Relaxed surfaces of ScCuAl (Amm2)

Miller indices refer to the conventional cell with roughly a = 8.4 Å, b = 5.3 Å, c = 8.9 Å. A slab's termination, or an adsorbate's site, needn't be the most stable one. Unless it was free, the lattice is the bulk crystal's, which may come from another functional.

A (011) slab (12 Al, 12 Cu and 12 Sc atoms), relaxed in r2SCAN with the first 12 atoms held:
36
Lattice="5.1708 0 0 0 8.3164 0 0 0 27.0599" pbc="T T F"
Cu 2.592 0 11.968
Sc 0.003 1.504 12.022
Sc 0.003 6.813 12.022
Al 1.242 4.158 12.775
Cu 3.886 4.158 12.779
Al 2.647 1.978 13.508
Al 2.647 6.339 13.508
Cu 1.307 0 14.296
Cu 3.965 0 14.304
Sc 0.048 2.505 15.036
Sc 0.048 5.811 15.036
Al 2.604 4.158 15.091
Sc 2.547 1.552 7.517
Sc 2.547 6.764 7.517
Cu 5.165 0 7.57
Al 3.767 4.158 8.154
Cu 1.323 4.158 8.429
Al 5.163 2.027 8.964
Al 5.163 6.29 8.964
Cu 1.318 0 9.779
Cu 3.834 0 9.767
Sc 2.569 2.474 10.508
Sc 2.569 5.843 10.508
Al 5.081 4.158 10.579
Cu 0.072 0 16.439
Sc 2.652 1.53 16.551
Sc 2.652 6.786 16.551
Cu 1.377 4.158 17.344
Al 3.913 4.158 17.356
Al 0.117 1.999 18.065
Al 0.117 6.317 18.065
Cu 1.471 0 18.593
Cu 3.892 0 18.588
Sc 2.688 2.511 19.511
Sc 2.688 5.805 19.511
Al 0.133 4.158 19.775

A (100) slab (8 Al, 8 Cu and 8 Sc atoms), relaxed in r2SCAN with the first 8 atoms held:
24
Lattice="5.1708 0 0 -2.5142 4.5184 0 0 0 29.8798" pbc="T T F"
Sc 5.168 0.002 13.112
Al 0.01 3.034 13.586
Sc 2.609 1.506 14.113
Al 0.053 1.451 15.766
Cu -1.23 3.763 15.766
Al 1.415 3.767 15.766
Sc 2.609 1.506 17.419
Al 0.01 3.034 17.947
Al 0.01 1.52 7.411
Al 1.333 3.771 7.411
Cu -1.268 3.786 7.673
Sc 2.593 1.516 9.048
Al 0.055 3.008 9.669
Sc 5.164 0.004 9.999
Cu 2.59 0.055 11.617
Cu 1.367 2.236 11.635
Cu 3.868 2.228 11.617
Sc 5.164 0.004 18.453
Cu 2.574 0.034 19.943
Cu 1.331 2.258 19.933
Cu 3.878 2.253 19.943
Sc 5.159 0.007 21.427
Al 0.023 3.027 22.053
Sc 2.585 1.521 22.224

A (001) slab (12 Al, 12 Cu and 12 Sc atoms), relaxed in r2SCAN with the first 12 atoms held:
36
Lattice="5.2415 0 0 0 8.3164 0 0 0 26.8121" pbc="T T F"
Sc 2.621 2.505 11.907
Cu 0 4.158 11.912
Sc 2.621 5.811 11.907
Cu 1.355 0 12.617
Cu 3.887 0 12.617
Al 0 1.978 13.35
Al 0 6.339 13.35
Al 1.343 4.158 14.19
Al 3.898 4.158 14.19
Cu 0 0 14.905
Sc 2.621 1.504 14.876
Sc 2.621 6.813 14.876
Sc 0 2.531 7.495
Sc 0 5.785 7.495
Cu 2.621 4.158 7.558
Cu 1.204 0 8.358
Cu 4.037 0 8.358
Al 2.621 1.957 8.835
Al 2.621 6.359 8.835
Al 1.273 4.158 9.713
Al 3.969 4.158 9.713
Sc 0 1.527 10.405
Sc 0 6.79 10.405
Cu 2.621 0 10.493
Sc 0 2.472 16.37
Cu 2.621 4.158 16.35
Sc 0 5.845 16.37
Cu 1.26 0 17.09
Cu 3.982 0 17.09
Al 2.621 2.004 17.833
Al 2.621 6.312 17.833
Al 1.257 4.158 18.599
Al 3.985 4.158 18.599
Cu 2.621 0 19.266
Sc 0 1.536 19.328
Sc 0 6.78 19.328

A (110) slab (20 Al, 20 Cu and 20 Sc atoms), relaxed in r2SCAN with the first 18 atoms held:
60
Lattice="8.9149 0 0 0 9.8303 0 0 0 25.9857" pbc="T T F"
Sc 2.972 2.119 11.003
Sc 4.461 7.161 11.082
Cu 7.425 3.518 11.884
Cu 8.89 8.433 11.884
Sc 4.461 9.705 12.686
Sc 2.972 4.916 12.766
Al 1.529 0.276 12.939
Al 0.69 2.837 12.965
Al 5.147 2.802 13.021
Al 5.987 5.362 13.047
Cu 2.262 7.711 13.03
Cu 6.72 7.758 12.955
Sc 7.43 0.722 13.22
Sc 0.004 5.763 13.3
Cu 2.968 2.12 14.101
Cu 4.433 7.036 14.101
Sc 0.004 8.308 14.903
Sc 7.43 3.519 14.983
Cu 7.417 6.281 7.941
Sc 4.458 2.491 8.319
Al 0.824 5.657 8.362
Sc 3.022 7.771 8.439
Al 5.146 5.552 8.454
Al 1.528 3.049 8.567
Al 5.949 8.166 8.59
Cu 6.735 0.726 8.7
Sc 8.889 8.503 8.732
Cu 2.197 0.681 8.766
Sc 7.462 3.55 8.794
Cu 2.982 4.922 9.65
Cu 4.434 9.805 9.731
Sc 8.898 1.226 10.455
Sc 7.454 6.322 10.591
Al 5.16 4.242 10.706
Al 5.989 1.695 10.766
Al 0.683 4.209 10.77
Al 1.52 6.752 10.79
Cu 2.256 9.106 10.766
Cu 6.72 9.095 10.846
Cu 2.254 6.386 15.145
Al 5.134 1.418 15.212
Al 1.533 3.947 15.245
Cu 6.737 6.354 15.213
Al 5.977 8.704 15.177
Al 0.714 1.384 15.285
Sc 2.98 9.146 15.402
Sc 4.446 4.416 15.533
Cu 7.431 0.712 16.304
Cu 8.882 5.638 16.28
Sc 3.017 2.072 17.194
Sc 4.392 7.023 17.206
Cu 2.265 4.959 17.347
Cu 6.655 4.968 17.269
Al 1.428 7.334 17.332
Al 0.715 0.067 17.518
Al 6.009 2.521 17.451
Sc 7.44 7.71 17.575
Al 5.225 9.782 17.552
Sc 0.012 3.128 17.668
Cu 4.472 4.345 18.116

A (211) slab (16 Al, 16 Cu and 16 Sc atoms), relaxed in r2SCAN with the first 17 atoms held:
48
Lattice="5.1708 0 0 -0.1424 12.2811 0 0 0 26.857" pbc="T T F"
Sc 5.032 11.264 11.356
Al 2.461 7.208 11.482
Al -0.01 3.572 11.865
Al 2.504 9.85 12.014
Cu 2.592 0.041 12.427
Sc -0.094 8.368 12.66
Cu 1.23 5.585 12.976
Al 3.756 5.587 12.973
Sc 2.562 2.805 13.288
Sc 0.003 1.02 13.569
Cu 1.164 10.609 14.003
Cu 3.823 10.603 14.008
Sc 2.517 7.939 14.416
Al 5.118 3.883 14.542
Al 2.647 0.247 14.925
Al -0.01 6.525 15.074
Cu -0.065 8.997 15.486
Sc 5.057 7.731 7.622
Cu 1.217 5.003 8.183
Cu 3.826 4.996 8.175
Sc 2.542 2.354 8.339
Al 4.934 10.556 8.375
Al 2.512 6.961 8.818
Al 5.142 0.818 8.901
Cu 5.12 3.283 9.357
Sc 2.43 11.676 9.606
Al 1.132 8.98 9.903
Cu 3.775 8.91 9.966
Sc 5.093 6.18 10.251
Sc 2.531 4.305 10.536
Cu 1.305 1.638 10.918
Cu 3.826 1.641 10.917
Sc 2.557 4.995 15.682
Al 1.25 2.288 16.101
Cu 3.898 2.251 16.066
Sc -0.085 11.803 16.331
Sc 2.515 10.015 16.641
Cu 1.292 7.329 17.013
Cu 3.795 7.343 16.987
Sc 0.011 4.767 17.598
Al 2.658 0.577 17.664
Al -0.048 9.178 17.984
Al 2.667 3.22 18.228
Cu 2.588 5.663 18.271
Sc 0.061 1.59 18.755
Cu 1.229 11.1 18.856
Sc 2.548 8.384 19.171
Al 3.841 11.142 19.175

A (101) slab (16 Al, 16 Cu and 16 Sc atoms), relaxed in r2SCAN with the first 18 atoms held:
48
Lattice="5.2415 0 0 0 12.1917 0 0 0 26.779" pbc="T T F"
Sc 0 3.882 11.114
Cu 2.621 12.173 11.326
Al 2.621 2.467 11.713
Al 0 8.701 11.861
Cu 2.621 5.006 12.326
Sc 0 1.028 12.406
Cu 1.355 10.587 12.807
Cu 3.887 10.587 12.807
Sc 2.621 7.909 13.248
Sc 0 6.137 13.531
Al 1.277 3.341 13.88
Al 3.964 3.341 13.88
Sc 2.621 0.623 14.154
Cu 0 8.914 14.367
Al 0 11.4 14.753
Al 2.621 5.442 14.901
Cu 0 1.747 15.366
Sc 2.621 9.961 15.447
Sc 0 0.548 7.666
Al 1.3 9.906 7.759
Al 3.942 9.906 7.759
Sc 2.621 7.264 8.134
Cu 0 3.274 8.54
Al 0 5.726 8.561
Al 2.621 11.96 8.845
Sc 2.621 4.139 9.203
Cu 0 8.273 9.247
Cu 1.26 1.599 9.82
Cu 3.982 1.599 9.82
Sc 0 11.109 10.187
Sc 2.621 9.369 10.52
Al 1.341 6.562 10.784
Al 3.9 6.562 10.784
Cu 1.272 7.34 15.899
Cu 3.97 7.34 15.899
Sc 0 4.689 16.284
Sc 2.621 2.844 16.547
Al 1.34 0.101 16.887
Al 3.902 0.101 16.887
Sc 0 9.572 17.236
Cu 2.621 5.726 17.411
Al 2.621 8.185 17.931
Al 0 2.128 17.969
Cu 2.621 10.606 18.094
Sc 0 6.656 18.457
Cu 1.338 4.041 18.619
Cu 3.903 4.041 18.619
Sc 2.621 1.348 19.142
